Relaxed surfaces of Ti5O4Te2Tl (P4/mmm)

Miller indices refer to the conventional cell with roughly a = 4.1 Å, c = 12.4 Å. A slab's termination, or an adsorbate's site, needn't be the most stable one. Unless it was free, the lattice is the bulk crystal's, which may come from another functional.

A (314) slab (36 O, 18 Te, 45 Ti and 9 Tl atoms), relaxed in r2SCAN with the first 48 atoms held:
108
Lattice="12.8352 0 0 -2.567 13.4945 0 0 0 27.7245" pbc="T T F"
Te 3.851 12.171 11.635
O 5.134 5.345 11.667
O 0.642 3.174 11.866
O 7.059 3.174 11.866
O 8.985 1.003 12.065
Te 7.701 7.671 12.098
Ti 3.209 5.5 12.297
Ti 9.626 5.5 12.297
Ti 11.552 3.418 12.46
Tl 10.268 10.166 12.46
Ti 0.642 1.336 12.622
Ti 7.059 1.336 12.622
Te 0 12.66 12.822
O 1.284 5.834 12.854
O 3.209 3.662 13.053
O 9.626 3.662 13.053
O 5.134 1.491 13.252
Te 3.851 8.16 13.285
Ti -0.642 5.989 13.484
Ti 5.776 5.989 13.484
Ti 7.701 3.907 13.647
Tl 6.418 10.654 13.647
Ti 3.209 1.825 13.809
Ti 9.626 1.825 13.809
O 10.268 6.322 14.041
Te 8.985 13.148 14.009
O -0.642 4.151 14.24
O 5.776 4.151 14.24
O 1.284 1.98 14.439
Te 0 8.648 14.472
Ti 1.925 6.477 14.671
Ti 8.343 6.477 14.671
Ti 3.851 4.395 14.834
Tl 2.567 11.142 14.834
Ti 5.776 2.313 14.996
Ti 12.193 2.313 14.996
Te 7.701 0.142 15.195
O 6.418 6.81 15.228
O 1.925 4.639 15.427
O 8.343 4.639 15.427
O 10.268 2.468 15.626
Te 8.985 9.136 15.659
Ti 4.492 6.965 15.858
Ti 10.91 6.965 15.858
Ti 0 4.883 16.021
Tl -1.284 11.63 16.021
Ti 1.925 2.801 16.183
Ti 8.343 2.801 16.183
Te 10.205 5.351 6.973
Ti 1.198 1.415 7.838
Ti 11.988 3.472 7.765
O 12.061 1.529 8.072
Te 6.181 4.754 8.124
Te -0.614 12.268 8.171
Ti 8.643 3.926 8.751
Ti 1.78 3.981 8.813
Tl 9.099 7.838 8.884
Ti 10.282 1.745 9.064
Ti 9.845 13.376 9.107
O 8.285 2.038 9.27
O -0.028 4.383 9.28
O 2.035 2.142 9.419
Te 7.433 12.238 9.364
Te 2.618 6.569 9.511
Ti 10.945 4.472 9.986
Ti 6.484 2.609 10.074
Ti 4.433 4.527 10.106
Tl 5.061 8.81 10.314
Ti 1.948 0.394 10.391
Ti 8.172 0.428 10.429
O 9.014 4.857 10.415
O 4.538 2.59 10.54
Tl 1.071 10.392 10.628
O 10.918 2.608 10.699
O 0.032 0.443 10.893
Te -1.262 7.192 10.86
Ti 7.062 4.961 11.023
Ti 0.655 5.008 11.13
Ti 2.589 2.918 11.254
Ti 10.898 0.781 11.407
Ti 4.665 0.861 11.482
O 2.518 7.316 16.355
Te 3.883 0.687 16.461
O 10.937 5.096 16.585
O 4.443 5.202 16.616
O 6.34 3.007 16.885
Ti 0.681 7.278 16.994
Ti 9.067 5.329 17.208
Ti 7.29 7.658 17.176
Te 5.154 9.362 17.21
Tl 7.757 12.15 17.152
Ti 10.987 3.222 17.31
Ti 4.293 3.486 17.339
Te 0.096 1.101 17.557
O -1.136 7.814 17.598
O 0.654 5.602 17.834
O 7.18 5.844 17.796
O 2.521 3.461 18.049
Tl 4.033 12.883 18.167
Ti 6.948 4.125 18.4
Ti 0.626 3.838 18.461
Ti 10.014 7.582 18.456
O 8.332 8.284 18.56
Te 9.136 1.358 18.651
O 9.833 5.877 19.074
O 11.649 3.742 19.168
Ti 9.695 4.022 19.488
O 7.864 3.994 19.948

A (210) slab (24 O, 12 Te, 30 Ti and 6 Tl atoms), relaxed in r2SCAN with the first 24 atoms held:
72
Lattice="9.0759 0 0 0 12.4797 0 0 0 24.6834" pbc="T T F"
O 3.63 0 10.98
Ti 3.63 1.987 10.98
O 8.168 2.084 10.98
Tl 8.168 6.24 10.98
O 8.168 10.396 10.98
Ti 3.63 10.492 10.98
Ti 1.815 0 11.888
O 6.353 0 11.888
Ti 6.353 1.987 11.888
Te 1.815 4.071 11.888
Te 1.815 8.409 11.888
Ti 6.353 10.492 11.888
O 0 0 12.796
Ti 0 1.987 12.796
O 4.538 2.084 12.796
Tl 4.538 6.24 12.796
O 4.538 10.396 12.796
Ti 0 10.492 12.796
O 2.723 0 13.703
Ti 7.261 0 13.703
Ti 2.723 1.987 13.703
Te 7.261 4.071 13.703
Te 7.261 8.409 13.703
Ti 2.723 10.492 13.703
O 1.422 0 7.055
Ti 1.822 1.816 7.514
Ti 1.822 10.663 7.514
O 6.237 2.216 7.564
Tl 6.699 6.24 7.626
O 6.237 10.263 7.564
Te 0.153 3.91 7.928
Te 0.153 8.57 7.928
O 4.515 0 8.222
Ti 4.585 1.851 8.21
Ti 4.585 10.629 8.21
Ti 9.072 0 8.459
O 7.243 0 9.06
O 2.747 2.042 9.149
Ti 7.262 2.052 9.116
O 2.747 10.437 9.149
Ti 7.262 10.427 9.116
Tl 2.494 6.24 9.211
O 0.916 0 10.121
Ti 5.471 0 10.079
Ti 0.89 2.01 10.082
Te 5.406 4.135 10.082
Te 5.406 8.345 10.082
Ti 0.89 10.47 10.082
Tl 0.989 6.24 14.482
O 5.43 0 14.577
Ti 5.437 1.963 14.574
O 0.884 2.121 14.614
O 0.884 10.359 14.614
Ti 5.437 10.516 14.574
Ti 3.637 0 15.541
Ti 8.12 1.984 15.527
Ti 8.12 10.496 15.527
O 8.102 0 15.624
Te 3.569 4.035 15.855
Te 3.569 8.445 15.855
Tl 6.327 6.24 16.157
Ti 1.777 1.945 16.294
Ti 1.777 10.535 16.294
O 6.36 2.151 16.352
O 6.36 10.329 16.352
O 1.826 0 16.517
Ti 4.744 1.86 17.131
Ti 4.744 10.62 17.131
Ti 0.03 0 17.302
O 4.557 0 17.412
Te 9.065 2.552 18.202
Te 9.065 9.928 18.202

A (112) slab (16 O, 8 Te, 20 Ti and 4 Tl atoms), relaxed in r2SCAN with the first 18 atoms held:
48
Lattice="5.7401 0 0 0 13.7365 0 0 0 25.1298" pbc="T T F"
Ti 1.435 0.007 10.788
Ti 4.305 0.007 10.788
Tl 0 4.47 11.261
Ti 0 11.338 11.261
Ti 1.435 8.933 11.734
Ti 4.305 8.933 11.734
O 2.87 13.231 12.132
Te 2.87 6.44 12.168
O 1.435 10.738 12.565
O 4.305 10.738 12.565
Te 0 1.3 12.962
O 0 8.246 12.998
Ti 1.435 12.544 13.395
Ti 4.305 12.544 13.395
Tl 2.87 3.27 13.869
Ti 2.87 10.139 13.869
Ti 1.435 7.733 14.342
Ti 4.305 7.733 14.342
Te 0 3.226 7.079
O 2.87 0.381 7.553
O 0 10.425 7.983
Ti 1.491 1.452 8.434
Ti 4.25 1.452 8.434
Tl 2.867 5.606 8.589
Ti 2.87 12.596 8.751
Ti 1.413 10.153 9.13
Ti 4.327 10.153 9.13
O 0 0.68 9.465
Te 0 7.55 9.527
O 1.425 11.983 9.908
O 4.315 11.983 9.908
O 2.87 9.382 10.322
Te 2.87 2.668 10.42
Te 0 5.072 14.71
O 0 12.094 14.808
O 1.445 9.494 15.222
O 4.295 9.494 15.222
Te 2.87 0.19 15.603
O 2.87 7.06 15.664
Ti 1.457 11.324 16
Ti 4.284 11.324 16
Ti 0 8.88 16.379
Tl 5.737 2.134 16.541
Ti 1.38 6.288 16.696
Ti 4.361 6.288 16.696
O 2.87 11.051 17.147
O 0 7.359 17.576
Te 2.87 4.514 18.051
